Relaxed structures: P3121 AlPO4(0001) on P3121 GeO2(10-10)

4 cells of AlPO4(0001) on 3 of GeO2(10-10), with [2-1-10] along [1-210]; the film is strained by +0.7% and +0.0% in the plane and −0.4% along its normal. The learned potential PET-MAD placed the film on the substrate, for up to three pairs of terminations. DFT then relaxed up to 6 Å on each side of the interface, with the rest of the substrate held and the rest of the film rigid, and the same atoms of each slab alone.

The interface (24 Al, 45 Ge, 186 O and 24 P atoms), relaxed in r2SCAN+rVV10:
279
Lattice="4.9275 0 0 0 16.9522 0 0 0 56" pbc="T T F"
O 3.991 3.279 7.236
O 3.991 8.929 7.236
O 3.991 14.58 7.236
O 3.441 0.476 7.27
O 3.441 6.126 7.27
O 3.441 11.777 7.27
Ge 4.143 1.817 8.173
Ge 3.369 4.616 8.159
Ge 4.143 7.468 8.173
Ge 3.369 10.267 8.159
Ge 4.143 13.119 8.173
Ge 3.369 15.918 8.159
O 0.864 1.375 8.521
O 0.864 7.026 8.521
O 0.864 12.677 8.521
O 1.721 4.321 8.65
O 1.721 9.972 8.65
O 1.721 15.623 8.65
Ge 0.915 5.577 9.537
Ge 0.915 11.227 9.537
Ge 0.915 16.878 9.537
O 3.461 2.227 9.711
O 4.221 4.967 9.692
O 3.461 7.878 9.711
O 4.221 10.618 9.692
O 3.461 13.529 9.711
O 4.221 16.269 9.692
O 1.617 0.401 11.042
O 1.617 6.052 11.042
O 1.617 11.703 11.042
Ge 2.655 1.804 11.193
Ge 2.655 7.455 11.193
Ge 2.655 13.106 11.193
O 1.708 3.222 11.54
O 1.708 8.873 11.54
O 1.708 14.523 11.54
O 3.76 1.395 12.496
O 3.76 7.046 12.496
O 3.76 12.697 12.496
O 4.369 4.255 12.847
O 4.369 9.906 12.847
O 4.369 15.557 12.847
Ge 1.1 3.767 13.082
Ge 1.1 9.418 13.082
Ge 1.1 15.069 13.082
Ge 3.564 0 13.538
Ge 3.564 5.651 13.538
Ge 3.564 11.302 13.538
O 1.905 5.162 13.773
O 1.905 10.813 13.773
O 1.905 16.464 13.773
O 1.296 2.372 14.124
O 1.296 8.023 14.124
O 1.296 13.673 14.124
O 4.19 0.488 15.092
O 4.19 6.139 15.092
O 4.19 11.79 15.092
Ge 0.264 1.884 15.444
Ge 0.264 7.534 15.444
Ge 0.264 13.185 15.444
O 4.19 3.279 15.795
O 4.19 8.93 15.795
O 4.19 14.58 15.795
O 1.296 1.395 16.763
O 1.296 7.046 16.763
O 1.296 12.697 16.763
O 1.905 4.255 17.115
O 1.905 9.906 17.115
O 1.905 15.557 17.115
Ge 3.564 3.767 17.349
Ge 3.564 9.418 17.349
Ge 3.564 15.069 17.349
Ge 1.1 0 17.805
Ge 1.1 5.651 17.805
Ge 1.1 11.302 17.805
O 4.369 5.162 18.04
O 4.369 10.813 18.04
O 4.369 16.464 18.04
O 3.76 2.372 18.392
O 3.76 8.023 18.392
O 3.76 13.673 18.392
O 1.726 0.488 19.359
O 1.726 6.139 19.359
O 1.726 11.79 19.359
Ge 2.727 1.884 19.711
Ge 2.727 7.534 19.711
Ge 2.727 13.185 19.711
O 1.726 3.279 20.063
O 1.726 8.93 20.063
O 1.726 14.58 20.063
O 3.76 1.395 21.03
O 3.76 7.046 21.03
O 3.76 12.697 21.03
O 4.369 4.255 21.382
O 4.369 9.906 21.382
O 4.369 15.557 21.382
Ge 1.1 3.767 21.616
Ge 1.1 9.418 21.616
Ge 1.1 15.069 21.616
Ge 3.584 0.018 22.086
Ge 3.558 5.653 22.057
Ge 3.566 11.308 22.083
O 1.91 10.805 22.303
O 1.939 16.433 22.325
O 1.915 5.128 22.381
O 1.307 2.322 22.585
O 1.356 7.97 22.577
O 1.257 13.728 22.76
O 4.152 0.651 23.615
O 4.122 6.246 23.601
O 4.171 11.79 23.644
Ge 0.369 7.519 23.932
Ge 0.347 1.963 24.042
O 3.977 14.634 24.008
Ge 0.178 13.209 24.05
O 4.791 3.733 24.208
O 4.624 9.015 24.454
O 1.522 1.039 25.012
O 1.338 6.523 25.035
Ge 0.846 4.863 25.129
O 1.27 12.691 25.35
O 2.179 3.843 25.549
Ge 3.095 14.965 25.471
O 2.311 10.005 25.62
O 1.464 15.476 25.781
O 4.348 1.896 25.914
Ge 3.863 9.316 26.029
Ge 0.616 0.119 26.188
Ge 3.584 3.351 26.418
Ge 1.417 11.256 26.415
O 3.751 13.66 26.426
O 4.62 4.881 26.554
O 3.628 7.723 26.638
O 4.019 16.155 26.604
O 4.746 10.656 26.757
Al 4.249 6.431 27.575
O 2.417 11.788 27.803
Al 4.235 14.605 27.788
O 1.035 0.621 27.863
O 3.094 3.098 28.099
O 0.794 6.968 28.262
O 3.292 5.523 28.739
O 1.402 9.404 28.712
O 0.668 15.227 28.658
O 3.244 13.863 28.998
P 1.058 16.636 29.105
P 2.906 4.149 29.247
P 2.61 12.47 29.177
P 0.782 8.179 29.261
O 1.442 4.136 29.646
O 2.487 16.63 29.598
O 4.21 8.358 29.674
O 1.219 12.653 29.748
O 3.555 11.715 30.135
O 0.112 0.176 30.193
O 3.762 3.65 30.408
O 1.498 7.627 30.516
Al 0.462 3.753 31.04
Al 3.12 7.985 30.974
Al 0.173 12.028 30.986
Al 3.534 16.657 30.982
O 1.101 2.289 31.713
O 3.652 6.474 31.685
O 1.05 10.722 31.727
O 3.6 15.088 31.708
O 2.938 0.71 32.246
O 0.303 13.31 32.209
O 2.967 9.184 32.256
O 0.508 4.869 32.355
P 2.026 1.793 32.82
P 4.523 6.004 32.834
P 2.024 10.248 32.808
P 4.478 14.489 32.813
O 2.948 2.893 33.332
O 0.484 7.131 33.332
O 2.948 11.369 33.332
O 0.484 15.607 33.332
O 1.162 1.269 33.974
O 3.625 5.507 33.974
O 1.162 9.745 33.974
O 3.625 13.983 33.974
Al 2.985 4.042 34.642
Al 0.521 8.28 34.642
Al 2.985 12.518 34.642
Al 0.521 16.756 34.642
O 1.39 4.226 35.301
O 3.854 8.464 35.301
O 1.39 12.702 35.301
O 3.854 16.94 35.301
O 4.012 3.491 35.939
O 1.548 7.729 35.939
O 4.012 11.967 35.939
O 1.548 16.205 35.939
P 0.511 3.712 36.441
P 2.975 7.95 36.441
P 0.511 12.188 36.441
P 2.975 16.426 36.441
O 1.026 2.377 36.969
O 3.49 6.615 36.969
O 1.026 10.853 36.969
O 3.49 15.091 36.969
O 3.017 0.505 37.568
O 0.553 4.743 37.568
O 3.017 8.981 37.568
O 0.553 13.219 37.568
Al 2.036 1.762 38.25
Al 4.499 6 38.25
Al 2.036 10.238 38.25
Al 4.499 14.476 38.25
O 3.015 3.037 38.907
O 0.552 7.275 38.907
O 3.015 11.513 38.907
O 0.552 15.751 38.907
O 1.075 1.137 39.564
O 3.538 5.375 39.564
O 1.075 9.613 39.564
O 3.538 13.851 39.564
P 2.986 4.04 40.058
P 0.522 8.278 40.058
P 2.986 12.516 40.058
P 0.522 16.754 40.058
O 1.553 4.23 40.551
O 4.017 8.468 40.551
O 1.553 12.707 40.551
O 4.017 16.945 40.551
O 3.846 3.511 41.204
O 1.382 7.75 41.204
O 3.846 11.988 41.204
O 1.382 16.226 41.204
Al 0.517 3.716 41.857
Al 2.981 7.954 41.857
Al 0.517 12.192 41.857
Al 2.981 16.43 41.857
O 1.125 2.243 42.542
O 3.589 6.481 42.542
O 1.125 10.719 42.542
O 3.589 14.957 42.542
O 2.947 0.658 43.139
O 0.483 4.896 43.139
O 2.947 9.134 43.139
O 0.483 13.372 43.139
P 1.995 1.724 43.691
P 4.468 5.964 43.678
P 1.995 10.2 43.691
P 4.468 14.44 43.678
O 2.838 2.829 44.333
O 0.373 7.093 44.259
O 2.838 11.305 44.333
O 0.373 15.569 44.259
O 1.073 1.166 44.768
O 3.576 5.403 44.776
O 1.073 9.642 44.768
O 3.576 13.879 44.776
Al 2.971 4.039 45.609
Al 0.471 8.224 45.567
Al 2.971 12.515 45.609
Al 0.471 16.7 45.567
O 3.798 0.221 46.248
O 3.798 8.697 46.248
O 1.377 4.343 46.295
O 1.377 12.819 46.295
O 4.116 3.058 46.775
O 1.574 7.644 46.771
O 4.116 11.534 46.775
O 1.574 16.12 46.771
O 1.521 2.145 47.344
P 3.008 7.62 47.322
O 1.521 10.621 47.344
P 3.008 16.096 47.322
Al 3.184 1.601 47.388
P 0.717 3.492 47.406
O 3.678 6.325 47.392
Al 3.184 10.077 47.388
P 0.717 11.968 47.406
O 3.678 14.801 47.392
O 3.1 0.192 48.475
O 3.1 8.669 48.475
O 0.487 4.031 48.733
O 0.487 12.507 48.733

The slab of P3121 GeO2(10-10) alone (45 Ge and 90 O atoms), relaxed in r2SCAN+rVV10:
135
Lattice="4.9275 0 0 0 16.9522 0 0 0 33.6" pbc="T T F"
O 3.991 3.279 6.632
O 3.991 8.929 6.632
O 3.991 14.58 6.632
O 3.441 0.476 6.666
O 3.441 6.126 6.666
O 3.441 11.777 6.666
Ge 4.143 1.817 7.569
Ge 3.369 4.616 7.555
Ge 4.143 7.468 7.569
Ge 3.369 10.267 7.555
Ge 4.143 13.119 7.569
Ge 3.369 15.918 7.555
O 0.864 1.375 7.918
O 0.864 7.026 7.918
O 0.864 12.677 7.918
O 1.721 4.321 8.046
O 1.721 9.972 8.046
O 1.721 15.623 8.046
Ge 0.915 5.577 8.933
Ge 0.915 11.227 8.933
Ge 0.915 16.878 8.933
O 3.461 2.227 9.108
O 4.221 4.967 9.088
O 3.461 7.878 9.108
O 4.221 10.618 9.088
O 3.461 13.529 9.108
O 4.221 16.269 9.088
O 1.617 0.401 10.438
O 1.617 6.052 10.438
O 1.617 11.703 10.438
Ge 2.655 1.804 10.59
Ge 2.655 7.455 10.59
Ge 2.655 13.106 10.59
O 1.708 3.222 10.937
O 1.708 8.873 10.937
O 1.708 14.523 10.937
O 3.76 1.395 11.892
O 3.76 7.046 11.892
O 3.76 12.697 11.892
O 4.369 4.255 12.243
O 4.369 9.906 12.243
O 4.369 15.557 12.243
Ge 1.1 3.767 12.478
Ge 1.1 9.418 12.478
Ge 1.1 15.069 12.478
Ge 3.564 0 12.934
Ge 3.564 5.651 12.934
Ge 3.564 11.302 12.934
O 1.905 5.162 13.169
O 1.905 10.813 13.169
O 1.905 16.464 13.169
O 1.296 2.372 13.52
O 1.296 8.023 13.52
O 1.296 13.673 13.52
O 4.19 0.488 14.488
O 4.19 6.139 14.488
O 4.19 11.79 14.488
Ge 0.264 1.884 14.84
Ge 0.264 7.534 14.84
Ge 0.264 13.185 14.84
O 4.19 3.279 15.191
O 4.19 8.93 15.191
O 4.19 14.58 15.191
O 1.296 1.395 16.159
O 1.296 7.046 16.159
O 1.296 12.697 16.159
O 1.905 4.255 16.511
O 1.905 9.906 16.511
O 1.905 15.557 16.511
Ge 3.564 3.767 16.745
Ge 3.564 9.418 16.745
Ge 3.564 15.069 16.745
Ge 1.1 0 17.202
Ge 1.1 5.651 17.202
Ge 1.1 11.302 17.202
O 4.369 5.162 17.436
O 4.369 10.813 17.436
O 4.369 16.464 17.436
O 3.76 2.372 17.788
O 3.76 8.023 17.788
O 3.76 13.673 17.788
O 1.726 0.488 18.755
O 1.726 6.139 18.755
O 1.726 11.79 18.755
Ge 2.727 1.884 19.107
Ge 2.727 7.534 19.107
Ge 2.727 13.185 19.107
O 1.726 3.279 19.459
O 1.726 8.93 19.459
O 1.726 14.58 19.459
O 3.76 1.395 20.426
O 3.76 7.046 20.426
O 3.76 12.697 20.426
O 4.369 4.255 20.778
O 4.369 9.906 20.778
O 4.369 15.557 20.778
Ge 1.1 3.767 21.012
Ge 1.1 9.418 21.012
Ge 1.1 15.069 21.012
Ge 3.543 11.285 21.415
Ge 3.596 5.673 21.496
Ge 3.589 16.949 21.474
O 1.875 10.871 21.585
O 1.925 5.158 21.718
O 1.928 16.459 21.698
O 1.204 13.663 22.016
O 1.209 8.086 22.137
O 1.181 2.466 22.214
O 4.332 0.389 23.032
O 4.216 6.389 22.99
O 4.259 11.632 22.95
Ge 0.232 13.075 23.332
O 4.144 3.907 23.352
O 3.933 14.272 23.734
Ge 0.322 2.386 23.798
Ge 0.83 8.152 23.858
Ge 0.109 5.409 24.26
O 1.52 9.745 24.271
O 1.445 12.481 24.399
O 1.426 15.302 24.43
Ge 0.275 16.625 24.478
O 1.339 3.866 24.618
O 1.359 6.608 24.554
O 1.238 1.11 24.657
Ge 3.077 3.721 24.858
O 4.366 8.615 24.962
O 3.878 2.207 25.089
Ge 2.967 14.811 25.114
Ge 0.186 10.181 25.398
O 3.872 5.115 25.588
O 3.885 11.397 25.567
O 3.957 16.169 25.633
Ge 2.304 12.02 25.847
O 2.707 13.658 26.413
O 1.259 10.886 26.68

The strained slab of P3121 AlPO4(0001) alone (24 Al, 96 O and 24 P atoms), relaxed in r2SCAN+rVV10:
144
Lattice="4.9275 0 0 0 16.9522 0 0 0 34.56" pbc="T T F"
O 2.985 3.737 6.797
O 2.985 12.213 6.797
O 0.64 7.557 7.063
O 0.64 16.033 7.063
P 3.189 4.271 8.127
P 3.189 12.747 8.127
Al 0.723 14.634 8.15
P 0.546 0.132 8.213
O 1.218 1.426 8.157
O 3.985 5.623 8.21
Al 0.723 6.157 8.15
P 0.546 8.608 8.213
O 1.218 9.902 8.157
O 3.985 14.099 8.21
O 1.647 4.697 8.747
O 1.647 13.173 8.746
O 4.037 0.111 8.758
O 4.037 8.587 8.759
O 3.834 3.423 9.251
O 1.333 7.533 9.294
O 3.834 11.9 9.251
O 1.334 16.009 9.294
Al 0.504 3.731 9.927
Al 0.503 12.207 9.927
Al 2.932 8.022 9.966
Al 2.932 16.498 9.965
O 1.086 2.368 10.776
O 3.515 6.607 10.783
O 1.086 10.844 10.776
O 3.515 15.083 10.783
O 2.851 0.702 11.25
O 0.384 4.964 11.179
O 2.851 9.178 11.25
O 0.384 13.44 11.179
P 2.012 1.817 11.85
P 4.466 6.057 11.837
P 2.012 10.293 11.85
P 4.466 14.533 11.837
O 2.952 2.904 12.362
O 0.488 7.141 12.362
O 2.952 11.38 12.362
O 0.488 15.618 12.362
O 1.166 1.28 13.004
O 3.63 5.518 13.004
O 1.166 9.756 13.004
O 3.63 13.994 13.004
Al 2.989 4.053 13.672
Al 0.525 8.291 13.672
Al 2.989 12.529 13.672
Al 0.525 16.767 13.672
O 3.858 -0.001 14.331
O 1.394 4.237 14.331
O 3.858 8.475 14.331
O 1.394 12.713 14.331
O 4.016 3.502 14.969
O 1.552 7.74 14.969
O 4.016 11.978 14.969
O 1.552 16.216 14.969
P 0.515 3.722 15.471
P 2.979 7.96 15.471
P 0.515 12.198 15.471
P 2.979 16.436 15.471
O 1.03 2.387 15.999
O 3.494 6.625 15.999
O 1.03 10.863 15.999
O 3.494 15.101 15.999
O 3.021 0.515 16.598
O 0.557 4.753 16.598
O 3.021 8.991 16.598
O 0.557 13.229 16.598
Al 2.04 1.773 17.28
Al 4.503 6.011 17.28
Al 2.04 10.249 17.28
Al 4.503 14.487 17.28
O 3.02 3.047 17.937
O 0.556 7.285 17.937
O 3.02 11.524 17.937
O 0.556 15.762 17.937
O 1.079 1.148 18.594
O 3.543 5.386 18.594
O 1.079 9.624 18.594
O 3.543 13.862 18.594
P 2.99 4.051 19.088
P 0.526 8.289 19.088
P 2.99 12.527 19.088
P 0.526 16.765 19.088
O 4.021 0.003 19.581
O 1.557 4.241 19.581
O 4.021 8.479 19.581
O 1.557 12.717 19.581
O 3.85 3.522 20.234
O 1.386 7.76 20.234
O 3.85 11.998 20.234
O 1.386 16.236 20.234
Al 0.521 3.727 20.887
Al 2.985 7.965 20.887
Al 0.521 12.203 20.887
Al 2.985 16.441 20.887
O 1.129 2.253 21.572
O 3.593 6.492 21.572
O 1.129 10.73 21.572
O 3.593 14.968 21.572
O 2.951 0.669 22.169
O 0.487 4.907 22.169
O 2.951 9.145 22.169
O 0.487 13.383 22.169
P 1.999 1.735 22.721
P 4.472 5.974 22.708
P 1.999 10.211 22.721
P 4.472 14.45 22.708
O 0.377 7.104 23.289
O 0.377 15.58 23.289
O 2.842 2.84 23.363
O 2.842 11.316 23.363
O 1.077 1.176 23.798
O 3.58 5.413 23.806
O 1.077 9.652 23.798
O 3.58 13.889 23.806
Al 2.976 4.049 24.639
Al 0.475 8.234 24.597
Al 2.976 12.525 24.639
Al 0.475 16.71 24.597
O 3.802 0.232 25.278
O 1.381 4.354 25.325
O 3.802 8.708 25.278
O 1.381 12.83 25.325
O 4.12 3.069 25.805
O 1.578 7.655 25.801
O 4.12 11.545 25.805
O 1.578 16.131 25.801
Al 3.188 1.611 26.418
O 1.525 2.155 26.374
P 0.721 3.502 26.436
O 3.682 6.336 26.422
P 3.012 7.63 26.352
Al 3.188 10.087 26.418
O 1.525 10.632 26.374
P 0.721 11.979 26.436
O 3.682 14.812 26.422
P 3.012 16.106 26.352
O 3.104 0.203 27.505
O 3.104 8.679 27.505
O 0.491 4.042 27.763
O 0.491 12.518 27.763

The interface (24 Al, 45 Ge, 186 O and 24 P atoms), relaxed in r2SCAN+rVV10:
279
Lattice="4.9275 0 0 0 16.9522 0 0 0 56" pbc="T T F"
O 1.282 1.756 6.909
O 1.282 7.407 6.909
O 1.282 13.057 6.909
O 1.879 4.441 7.313
O 1.879 10.092 7.313
O 1.879 15.743 7.313
Ge 1.12 0.377 7.79
Ge 1.12 6.028 7.79
Ge 1.12 11.679 7.79
Ge 3.36 4.082 8.05
Ge 3.36 9.733 8.05
Ge 3.36 15.383 8.05
O 4.401 5.41 8.163
O 4.401 11.061 8.163
O 4.401 16.711 8.163
O 3.791 2.586 8.742
O 3.791 8.236 8.742
O 3.791 13.887 8.742
O 1.827 0.457 9.466
O 1.827 6.108 9.466
O 1.827 11.758 9.466
Ge 2.71 1.862 9.96
Ge 2.71 7.513 9.96
Ge 2.71 13.163 9.96
O 1.727 3.269 10.325
O 1.727 8.92 10.325
O 1.727 14.571 10.325
O 3.753 1.383 11.27
O 3.753 7.033 11.27
O 3.753 12.684 11.27
O 4.374 4.265 11.627
O 4.374 9.915 11.627
O 4.374 15.566 11.627
Ge 1.099 3.767 11.876
Ge 1.099 9.418 11.876
Ge 1.099 15.068 11.876
Ge 3.564 0 12.325
Ge 3.564 5.651 12.325
Ge 3.564 11.302 12.325
O 1.905 5.162 12.56
O 1.905 10.813 12.56
O 1.905 16.464 12.56
O 1.296 2.372 12.912
O 1.296 8.023 12.912
O 1.296 13.673 12.912
O 4.19 0.488 13.879
O 4.19 6.139 13.879
O 4.19 11.79 13.879
Ge 0.264 1.884 14.231
Ge 0.264 7.534 14.231
Ge 0.264 13.185 14.231
O 4.19 3.279 14.583
O 4.19 8.93 14.583
O 4.19 14.58 14.583
O 1.296 1.395 15.55
O 1.296 7.046 15.55
O 1.296 12.697 15.55
O 1.905 4.255 15.902
O 1.905 9.906 15.902
O 1.905 15.557 15.902
Ge 3.564 3.767 16.136
Ge 3.564 9.418 16.136
Ge 3.564 15.069 16.136
Ge 1.1 0 16.593
Ge 1.1 5.651 16.593
Ge 1.1 11.302 16.593
O 4.369 5.162 16.827
O 4.369 10.813 16.827
O 4.369 16.464 16.827
O 3.76 2.372 17.179
O 3.76 8.023 17.179
O 3.76 13.673 17.179
O 1.726 0.488 18.146
O 1.726 6.139 18.146
O 1.726 11.79 18.146
Ge 2.727 1.884 18.498
Ge 2.727 7.534 18.498
Ge 2.727 13.185 18.498
O 1.726 3.279 18.85
O 1.726 8.93 18.85
O 1.726 14.58 18.85
O 3.76 1.395 19.818
O 3.76 7.046 19.818
O 3.76 12.697 19.818
O 4.369 4.255 20.169
O 4.369 9.906 20.169
O 4.369 15.557 20.169
Ge 1.1 3.767 20.404
Ge 1.1 9.418 20.404
Ge 1.1 15.069 20.404
Ge 3.564 0 20.86
Ge 3.564 5.651 20.86
Ge 3.564 11.302 20.86
O 1.905 5.162 21.094
O 1.905 10.813 21.094
O 1.905 16.464 21.094
O 1.296 2.372 21.446
O 1.296 8.023 21.446
O 1.296 13.673 21.446
O 4.207 0.523 22.399
O 4.181 6.143 22.413
O 4.207 11.757 22.412
Ge 0.239 7.543 22.735
Ge 0.221 13.193 22.719
Ge 0.24 1.941 22.797
O 4.144 8.948 23.01
O 4.053 14.51 23.022
O 4.175 3.36 23.099
O 1.297 7.129 24.046
O 1.147 12.694 24.13
O 1.09 1.51 24.242
O 1.852 9.881 24.293
O 1.74 15.491 24.337
O 1.923 4.426 24.365
Ge 3.473 9.285 24.579
Ge 3.37 14.956 24.553
Ge 3.56 3.867 24.657
Ge 0.95 11.19 24.969
Ge 1.111 5.763 25.131
O 4.276 10.661 25.343
O 4.404 5.211 25.386
O 4.209 16.236 25.376
O 3.862 7.831 25.461
O 3.44 13.513 25.617
O 3.309 2.47 25.673
Ge 1.645 1.942 25.863
Ge 0.927 15.984 25.852
O 1.727 0.347 26.609
O 1.746 6.312 26.657
O 1.496 11.662 26.654
O 0.996 14.516 26.825
O 0.742 3.002 26.883
Ge 2.979 7.489 26.949
Ge 2.238 13.354 26.853
O 2.261 9.043 27.135
Al 1.474 10.307 27.921
O 4.211 7.293 28.232
O 2.89 13.232 28.441
O 4.891 9.682 28.508
Al 0.506 2.542 28.559
O 2.873 5.022 28.556
O 4.822 0.968 28.666
O 4.321 15.464 28.832
O 2.146 2.65 29.216
P 4.702 8.357 29.26
O 2.224 11 29.296
P 4.883 16.628 29.542
P 2.822 3.984 29.584
P 2.817 12.342 29.706
O 4.411 3.568 29.898
O 1.079 7.868 29.907
O 1.431 16.418 29.985
O 4.247 12.151 30.144
O 3.685 8.566 30.35
O 4.134 0.083 30.846
O 1.932 12.982 30.765
O 2.092 4.415 30.899
Al 2.23 8.264 31.218
Al 2.486 16.829 31.281
Al 0.404 4.181 31.382
Al 0.32 12.77 31.435
O 1.934 1.37 32.01
O 4.493 5.583 32.014
O 1.858 9.783 31.984
O 4.419 14.149 32.026
O 2.615 7.144 32.501
O 0.171 3 32.624
O 0.199 11.511 32.64
O 2.529 15.675 32.63
P 1.041 1.843 33.138
P 3.525 6.065 33.111
P 1.029 10.337 33.147
P 3.475 14.603 33.143
O 0.128 0.733 33.646
O 2.592 4.971 33.646
O 0.128 9.209 33.646
O 2.592 13.447 33.646
O 1.914 2.357 34.288
O 4.378 6.595 34.288
O 1.914 10.833 34.288
O 4.378 15.071 34.288
Al 2.555 3.821 34.956
Al 0.091 8.059 34.956
Al 2.555 12.297 34.956
Al 0.091 16.536 34.956
O 4.15 3.638 35.615
O 1.686 7.876 35.615
O 4.15 12.114 35.615
O 1.686 16.352 35.615
O 3.992 0.135 36.253
O 1.528 4.373 36.253
O 3.992 8.611 36.253
O 1.528 12.849 36.253
P 0.101 4.152 36.755
P 2.565 8.39 36.755
P 0.101 12.628 36.755
P 2.565 16.866 36.755
O 2.05 1.249 37.283
O 4.514 5.487 37.283
O 2.05 9.725 37.283
O 4.514 13.963 37.283
O 0.059 3.121 37.882
O 2.523 7.359 37.882
O 0.059 11.597 37.882
O 2.523 15.835 37.882
Al 1.04 1.864 38.564
Al 3.504 6.102 38.564
Al 1.04 10.34 38.564
Al 3.504 14.578 38.564
O 0.06 0.589 39.221
O 2.524 4.827 39.221
O 0.06 9.065 39.221
O 2.524 13.303 39.221
O 2.001 2.489 39.878
O 4.465 6.727 39.878
O 2.001 10.965 39.878
O 4.465 15.203 39.878
P 2.554 3.824 40.372
P 0.09 8.062 40.372
P 2.554 12.3 40.372
P 0.09 16.538 40.372
O 3.986 3.633 40.865
O 1.523 7.871 40.865
O 3.986 12.109 40.865
O 1.523 16.347 40.865
O 4.157 0.114 41.518
O 1.694 4.352 41.518
O 4.157 8.59 41.518
O 1.694 12.828 41.518
Al 0.095 4.148 42.171
Al 2.559 8.386 42.171
Al 0.095 12.624 42.171
Al 2.559 16.862 42.171
O 1.951 1.383 42.856
O 4.414 5.621 42.856
O 1.951 9.859 42.856
O 4.414 14.097 42.856
O 0.129 2.968 43.453
O 2.593 7.206 43.453
O 0.129 11.444 43.453
O 2.593 15.682 43.453
P 1.072 1.9 43.992
P 3.545 6.139 44.005
P 1.072 10.376 43.992
P 3.545 14.616 44.005
O 0.239 0.77 44.573
O 2.702 5.035 44.647
O 0.239 9.246 44.573
O 2.702 13.511 44.647
O 1.963 2.461 45.09
O 4.466 6.698 45.082
O 1.963 10.937 45.09
O 4.466 15.174 45.082
Al 2.568 3.825 45.923
Al 0.141 8.116 45.881
Al 2.568 12.301 45.923
Al 0.141 16.592 45.881
O 4.162 3.521 46.609
O 1.742 7.643 46.562
O 4.162 11.997 46.609
O 1.742 16.119 46.562
O 3.966 0.219 47.085
O 1.423 4.805 47.089
O 3.966 8.696 47.085
O 1.423 13.282 47.089
P 2.532 0.244 47.636
P 2.532 8.72 47.636
O 1.861 1.539 47.706
P 4.822 4.372 47.72
O 4.019 5.719 47.658
Al 2.356 6.263 47.702
O 1.861 10.015 47.706
P 4.822 12.848 47.72
O 4.019 14.195 47.658
Al 2.356 14.739 47.702
O 2.439 7.671 48.789
O 2.439 16.147 48.789
O 0.125 3.833 49.047
O 0.125 12.309 49.047
